Relaxed structures from a DFT study of benzotriazole adsorbed on bare RuAl(110)

They can include metastable forms and reference structures, such as a clean host or a free molecule. Learned potentials proposed many of the starting structures, and made any amorphous part.

A slab (Al32C6H5N3Ru32), relaxed in r2SCAN+rVV10 with the first 32 atoms held:
78
Lattice="11.9071 0 0 -5.9535 8.4196 0 0 0 27" pbc="T T F"
Al 1.488 0 5
Al 4.465 0 5
Al 7.442 0 5
Al 10.419 0 5
Ru 0 2.105 5
Ru 2.977 2.105 5
Ru 5.954 2.105 5
Ru 8.93 2.105 5
Al -1.488 4.21 5
Al 1.488 4.21 5
Al 4.465 4.21 5
Al 7.442 4.21 5
Ru -2.977 6.315 5
Ru 0 6.315 5
Ru 2.977 6.315 5
Ru 5.954 6.315 5
Ru 0 0 7.105
Ru 2.977 0 7.105
Ru 5.954 0 7.105
Ru 8.93 0 7.105
Al -1.488 2.105 7.105
Al 1.488 2.105 7.105
Al 4.465 2.105 7.105
Al 7.442 2.105 7.105
Ru -2.977 4.21 7.105
Ru 0 4.21 7.105
Ru 2.977 4.21 7.105
Ru 5.954 4.21 7.105
Al -4.465 6.315 7.105
Al -1.488 6.315 7.105
Al 1.488 6.315 7.105
Al 4.465 6.315 7.105
Al 1.505 0.002 9.184
Ru 0 2.098 9.189
Ru 2.968 2.105 9.18
Ru 5.945 2.108 9.19
Ru 8.938 2.108 9.181
Al -1.502 4.216 9.206
Al 1.482 4.206 9.186
Al 4.46 4.217 9.175
Al 7.451 4.227 9.24
Ru -2.969 6.314 9.194
Ru -0.002 6.316 9.206
Ru 2.976 6.314 9.192
Ru 5.96 6.318 9.191
Al -1.476 8.413 9.218
Al 4.453 8.409 9.184
Al 1.49 8.404 9.258
Al 7.449 2.039 11.118
Ru 0.008 0.016 11.243
Al 4.465 2.099 11.222
Al 1.48 6.289 11.238
Ru 2.976 0.022 11.297
Al 1.489 2.12 11.292
Al 10.395 2.102 11.267
Ru -0.017 4.188 11.279
Ru 2.987 4.198 11.268
Al -1.503 6.311 11.285
Al 4.47 6.321 11.26
Al -4.445 6.368 11.255
Ru 8.888 4.215 11.424
Ru 5.961 4.262 11.378
Ru 3.008 8.398 11.437
Ru -0.003 8.407 11.534
N 7.924 3.377 13.187
C 8.87 1.028 13.427
N 6.689 3.941 13.355
C 7.848 2.055 13.53
C 0.987 7.813 13.526
C 2.428 8.1 13.513
C 5.967 0.42 13.751
C 6.502 1.743 13.823
H 4.893 3.119 13.848
H 0.721 6.809 13.842
H 9.841 1.259 13.854
N 5.89 2.94 13.908
H 3.068 7.355 13.969
H 5.009 0.19 14.199

A slab (Al32C6H5N3Ru32), relaxed in r2SCAN+rVV10 with the first 32 atoms held:
78
Lattice="11.9071 0 0 -5.9535 8.4196 0 0 0 27" pbc="T T F"
Al 1.488 0 5
Al 4.465 0 5
Al 7.442 0 5
Al 10.419 0 5
Ru 0 2.105 5
Ru 2.977 2.105 5
Ru 5.954 2.105 5
Ru 8.93 2.105 5
Al -1.488 4.21 5
Al 1.488 4.21 5
Al 4.465 4.21 5
Al 7.442 4.21 5
Ru -2.977 6.315 5
Ru 0 6.315 5
Ru 2.977 6.315 5
Ru 5.954 6.315 5
Ru 0 0 7.105
Ru 2.977 0 7.105
Ru 5.954 0 7.105
Ru 8.93 0 7.105
Al -1.488 2.105 7.105
Al 1.488 2.105 7.105
Al 4.465 2.105 7.105
Al 7.442 2.105 7.105
Ru -2.977 4.21 7.105
Ru 0 4.21 7.105
Ru 2.977 4.21 7.105
Ru 5.954 4.21 7.105
Al -4.465 6.315 7.105
Al -1.488 6.315 7.105
Al 1.488 6.315 7.105
Al 4.465 6.315 7.105
Al 4.472 0.004 9.187
Ru 0.009 2.102 9.19
Ru 2.986 2.104 9.179
Ru 5.954 2.112 9.19
Ru 8.922 2.101 9.181
Al 1.476 4.216 9.218
Al 4.449 4.208 9.184
Al 7.455 4.22 9.185
Ru -2.976 6.315 9.192
Ru 0.002 6.313 9.206
Ru 2.969 6.315 9.194
Ru 5.948 6.311 9.191
Al -4.46 8.412 9.175
Al 1.502 8.414 9.206
Al 4.456 8.402 9.24
Al -1.49 4.226 9.258
Al -1.495 2.171 11.118
Al 1.489 2.111 11.222
Ru 5.946 4.193 11.243
Al -1.48 6.341 11.238
Ru 2.966 0.011 11.268
Ru 5.97 0.021 11.279
Al 4.464 2.089 11.292
Al 7.466 2.107 11.268
Ru 2.977 4.187 11.297
Al 1.503 6.318 11.285
Al 4.446 6.261 11.255
Al 7.438 6.307 11.26
Ru 8.899 4.231 11.437
Ru 3.019 8.414 11.424
Ru 5.946 8.367 11.378
Ru 0.003 4.222 11.534
N 9.936 0.832 13.188
N 11.17 0.266 13.356
C 8.991 3.181 13.427
C 10.013 2.153 13.53
C -2.427 4.528 13.513
C -0.986 4.815 13.527
H 1.059 1.089 13.845
C -0.548 2.464 13.823
C -0.013 3.787 13.751
H -0.72 5.818 13.843
N 0.063 1.267 13.91
H 8.02 2.951 13.854
H -3.067 5.274 13.97
H 0.945 4.016 14.199

A slab (Al32C6H5N3Ru32), relaxed in rev-vdW-DF2 with the first 32 atoms held:
78
Lattice="11.9714 0 0 -5.9857 8.465 0 0 0 27.1458" pbc="T T F"
Al 1.496 0 5.027
Al 4.489 0 5.027
Al 7.482 0 5.027
Al 10.475 0 5.027
Ru 0 2.116 5.027
Ru 2.993 2.116 5.027
Ru 5.986 2.116 5.027
Ru 8.978 2.116 5.027
Al -1.496 4.233 5.027
Al 1.496 4.233 5.027
Al 4.489 4.233 5.027
Al 7.482 4.233 5.027
Ru -2.993 6.349 5.027
Ru 0 6.349 5.027
Ru 2.993 6.349 5.027
Ru 5.986 6.349 5.027
Ru 0 0 7.143
Ru 2.993 0 7.143
Ru 5.986 0 7.143
Ru 8.978 0 7.143
Al -1.496 2.116 7.143
Al 1.496 2.116 7.143
Al 4.489 2.116 7.143
Al 7.482 2.116 7.143
Ru -2.993 4.233 7.143
Ru 0 4.233 7.143
Ru 2.993 4.233 7.143
Ru 5.986 4.233 7.143
Al -4.489 6.349 7.143
Al -1.496 6.349 7.143
Al 1.496 6.349 7.143
Al 4.489 6.349 7.143
Ru 0.001 2.108 9.236
Ru 2.984 2.113 9.228
Ru 5.974 2.119 9.231
Ru 8.988 2.118 9.223
Al 1.492 4.227 9.228
Al 4.486 4.239 9.226
Ru -2.984 6.347 9.245
Ru 2.994 6.35 9.241
Ru 5.991 6.35 9.242
Al -4.474 8.464 9.226
Al 4.476 8.454 9.232
Al -1.514 4.236 9.253
Al 7.493 4.25 9.284
Ru -0.003 6.348 9.256
Al 1.495 8.447 9.303
Al -1.478 8.456 9.262
Al 7.483 2.046 11.171
Ru 0.008 0.015 11.289
Ru 2.997 0.021 11.334
Al 4.493 2.114 11.296
Al 10.451 2.115 11.341
Ru -0.011 4.208 11.32
Ru 2.997 4.217 11.313
Al 1.489 6.32 11.309
Al -4.467 6.404 11.338
Al 4.49 6.351 11.349
Al 1.497 2.124 11.376
Ru 6.005 4.283 11.422
Al -1.509 6.338 11.373
Ru 8.935 4.232 11.473
Ru 3.022 8.447 11.48
Ru -0.004 8.452 11.587
N 7.981 3.401 13.254
N 6.737 3.968 13.413
C 8.919 1.035 13.488
C 7.901 2.071 13.598
C 0.994 7.864 13.585
C 2.44 8.148 13.568
C 6.007 0.434 13.809
H 9.901 1.258 13.916
C 6.549 1.761 13.887
H 4.927 3.143 13.899
H 0.723 6.854 13.909
N 5.932 2.963 13.969
H 3.082 7.395 14.031
H 5.043 0.207 14.264

A slab (Al32C6H5N3Ru32), relaxed in vdW-DF2 with the first 32 atoms held:
78
Lattice="12.2309 0 0 -6.1155 8.6486 0 0 0 27.7344" pbc="T T F"
Al 1.528 0 5.136
Al 4.586 0 5.136
Al 7.644 0 5.136
Al 10.702 0 5.136
Ru 0 2.162 5.136
Ru 3.058 2.162 5.136
Ru 6.116 2.162 5.136
Ru 9.173 2.162 5.136
Al -1.529 4.324 5.136
Al 1.529 4.324 5.136
Al 4.586 4.324 5.136
Al 7.644 4.324 5.136
Ru -3.058 6.487 5.136
Ru 0 6.487 5.136
Ru 3.058 6.487 5.136
Ru 6.116 6.487 5.136
Ru 0 0 7.298
Ru 3.058 0 7.298
Ru 6.116 0 7.298
Ru 9.173 0 7.298
Al -1.528 2.162 7.298
Al 1.529 2.162 7.298
Al 4.586 2.162 7.298
Al 7.644 2.162 7.298
Ru -3.058 4.324 7.298
Ru 0 4.324 7.298
Ru 3.058 4.324 7.298
Ru 6.116 4.324 7.298
Al -4.586 6.487 7.298
Al -1.528 6.487 7.298
Al 1.529 6.487 7.298
Al 4.586 6.487 7.298
Al 1.534 0.003 9.424
Al 4.586 0 9.427
Al 10.701 0 9.425
Ru 0.001 2.165 9.442
Ru 3.057 2.169 9.441
Ru 6.109 2.178 9.437
Ru 9.181 2.178 9.434
Al -1.532 4.324 9.436
Al 1.529 4.324 9.43
Al 4.59 4.326 9.44
Ru -3.051 6.469 9.435
Ru 0 6.481 9.442
Ru 3.056 6.482 9.442
Ru 6.11 6.472 9.438
Al 1.527 8.646 9.424
Al 7.645 4.324 9.504
Al 7.646 2.1 11.518
Al -4.583 6.545 11.525
Ru -0.004 0.02 11.565
Ru 3.067 0.015 11.575
Al 1.532 2.176 11.622
Al 4.599 2.17 11.615
Al 10.684 2.164 11.62
Ru -0.008 4.321 11.576
Ru 3.061 4.325 11.584
Al -1.544 6.477 11.618
Al 1.526 6.469 11.622
Al 4.6 6.482 11.618
Ru -0.008 8.63 11.574
Ru 3.062 8.629 11.567
Ru 6.14 4.328 11.741
Ru 9.156 4.32 11.736
N 6.972 4.3 13.683
N 8.322 4.294 13.736
H -1.355 4.193 15.008
N 6.499 4.226 14.979
H 5.499 4.192 15.118
C 8.714 4.206 15.061
C -2.238 4.157 15.633
C 7.548 4.157 15.869
C -2.166 4.058 17.022
C 7.62 4.058 17.264
H -1.197 4.016 17.502
C 8.899 4.01 17.822
H 6.731 4.02 17.879
H 9.001 3.931 18.896
